Relaxed structures: F-43m ZnSe(110) on F-43m BP(110)

2 cells of ZnSe(110) on 3 of BP(110), with [001] along [1-1-2]; the film is strained by −1.8% and −1.8% in the plane and +1.4% along its normal. The learned potential PET-MAD placed the film on the substrate, for up to three pairs of terminations. DFT then relaxed up to 6 Å on each side of the interface, with the rest of the substrate held and the rest of the film rigid, and the same atoms of each slab alone.

The interface (42 B, 42 P, 20 Se and 20 Zn atoms), relaxed in r2SCAN+rVV10:
124
Lattice="3.201 4.527 0 -6.4021 4.527 0 0 0 56" pbc="T T F"
P 0 1.087 7.427
P -3.201 5.614 7.427
P 0 5.614 7.427
B -1.599 2.029 7.898
B -4.801 6.556 7.898
B -1.599 6.556 7.898
B 0 0.004 9.146
B -3.201 4.531 9.146
B 0 4.531 9.146
P -4.801 3.427 9.168
P -1.6 3.427 9.168
P 1.601 3.427 9.168
P 0.001 1.128 10.766
B -1.599 2.262 10.779
P -3.2 5.655 10.766
P 0.001 5.655 10.766
B -4.801 6.789 10.779
B -1.6 6.789 10.779
B 0 0 12.372
P -4.802 3.395 12.372
P -1.601 3.395 12.372
P 1.601 3.395 12.372
B -3.201 4.527 12.372
B 0 4.527 12.372
P 0 1.132 13.973
B -1.6 2.264 13.973
B 1.6 2.263 13.973
P -3.201 5.659 13.973
P 0 5.659 13.973
B -1.601 6.79 13.973
B 0 0 15.573
P -4.802 3.395 15.573
P -1.601 3.395 15.573
P 1.601 3.395 15.573
B -3.201 4.527 15.573
B 0 4.527 15.573
P 0 1.132 17.174
B -1.6 2.264 17.174
B 1.6 2.263 17.174
P -3.201 5.659 17.174
P 0 5.659 17.174
B -1.601 6.79 17.174
B 0 0 18.774
P -4.802 3.395 18.774
P -1.601 3.395 18.774
P 1.601 3.395 18.774
B -3.201 4.527 18.774
B 0 4.527 18.774
P 0 1.132 20.375
B -1.6 2.264 20.375
B 1.6 2.263 20.375
P -3.201 5.659 20.375
P 0 5.659 20.375
B -1.601 6.79 20.375
B 0 0 21.975
P -4.802 3.395 21.975
P -1.601 3.395 21.975
P 1.601 3.395 21.975
B -3.201 4.527 21.975
B 0 4.527 21.975
P -0.003 1.129 23.594
B -1.597 2.27 23.58
B 1.599 2.262 23.578
P -3.202 5.656 23.569
P 0.001 5.667 23.571
B -1.605 6.79 23.57
P -4.806 3.398 25.167
P -1.587 3.402 25.186
P 1.587 3.389 25.183
B -3.206 4.53 25.168
B 0.012 4.533 25.161
B 3.19 4.519 25.215
P 0.031 5.691 26.748
B -1.6 6.757 26.74
B -1.581 2.29 26.812
B 1.564 2.272 26.78
P -3.235 5.674 26.753
P 0.004 1.1 26.86
P -4.704 3.373 28.294
B -0.007 4.517 28.263
B -3.247 4.596 28.343
P -1.628 3.535 28.362
P 1.568 3.305 28.475
B -3.226 8.886 28.468
Zn -4.009 5.875 29.835
Se -0.732 6.269 29.91
Se -0.043 0.636 30.389
Zn -1.563 2.497 30.362
Zn 2.006 3.85 32.133
Se -0.464 3.761 32.206
Se -3.634 6.114 32.274
Zn -1.282 6.017 32.396
Se -0.498 0.433 34.23
Se -3.619 2.742 34.256
Zn -1.193 2.735 34.272
Zn -4.496 5.01 34.262
Se -0.454 3.854 36.276
Zn 1.965 3.88 36.275
Se -3.655 6.118 36.276
Zn -1.236 6.144 36.275
Se -0.454 0.459 38.3
Se -3.655 2.723 38.3
Zn -1.236 2.749 38.3
Zn -4.437 5.012 38.3
Se -0.454 3.854 40.325
Zn 1.965 3.88 40.324
Se -3.655 6.118 40.325
Zn -1.236 6.144 40.324
Se -0.454 0.459 42.349
Se -3.655 2.723 42.349
Zn -1.236 2.749 42.348
Zn -4.437 5.012 42.348
Zn 1.959 3.866 44.341
Zn -1.242 6.13 44.341
Se -0.464 3.835 44.393
Se -3.665 6.099 44.393
Se -0.452 0.462 46.359
Se -3.653 2.725 46.359
Zn -1.226 2.762 46.482
Zn -4.427 5.026 46.482
Zn 1.724 3.542 47.941
Zn -1.477 5.805 47.941
Se -0.535 3.741 48.592
Se -3.736 6.005 48.592

The strained slab of F-43m ZnSe(110) alone (20 Se and 20 Zn atoms), relaxed in r2SCAN+rVV10:
40
Lattice="3.201 4.527 0 -6.4021 4.527 0 0 0 32" pbc="T T F"
Se 2.656 4.888 6.719
Se -0.547 7.149 6.718
Zn -1.489 2.424 7.371
Zn -4.688 4.686 7.371
Zn 1.964 3.909 8.832
Zn -1.236 6.172 8.832
Se -0.464 3.871 8.954
Se -3.664 6.136 8.954
Se -0.475 0.457 10.921
Se -3.677 2.72 10.921
Zn -1.253 2.752 10.972
Zn -4.454 5.015 10.972
Se -0.46 3.87 12.966
Zn 1.959 3.896 12.965
Se -3.661 6.133 12.966
Zn -1.242 6.159 12.965
Se -0.46 0.475 14.99
Se -3.661 2.738 14.99
Zn -1.242 2.764 14.989
Zn -4.443 5.028 14.989
Se -0.46 3.87 17.014
Zn 1.959 3.896 17.014
Se -3.661 6.133 17.014
Zn -1.242 6.159 17.014
Se -0.46 0.475 19.038
Se -3.661 2.738 19.038
Zn -1.242 2.764 19.038
Zn -4.443 5.028 19.038
Zn 1.953 3.882 21.03
Zn -1.248 6.146 21.03
Se -0.47 3.851 21.083
Se -3.671 6.114 21.083
Se -0.458 0.477 23.049
Se -3.659 2.741 23.049
Zn -1.232 2.778 23.172
Zn -4.433 5.041 23.172
Zn 1.718 3.557 24.63
Zn -1.483 5.821 24.63
Se -0.541 3.757 25.282
Se -3.742 6.021 25.282
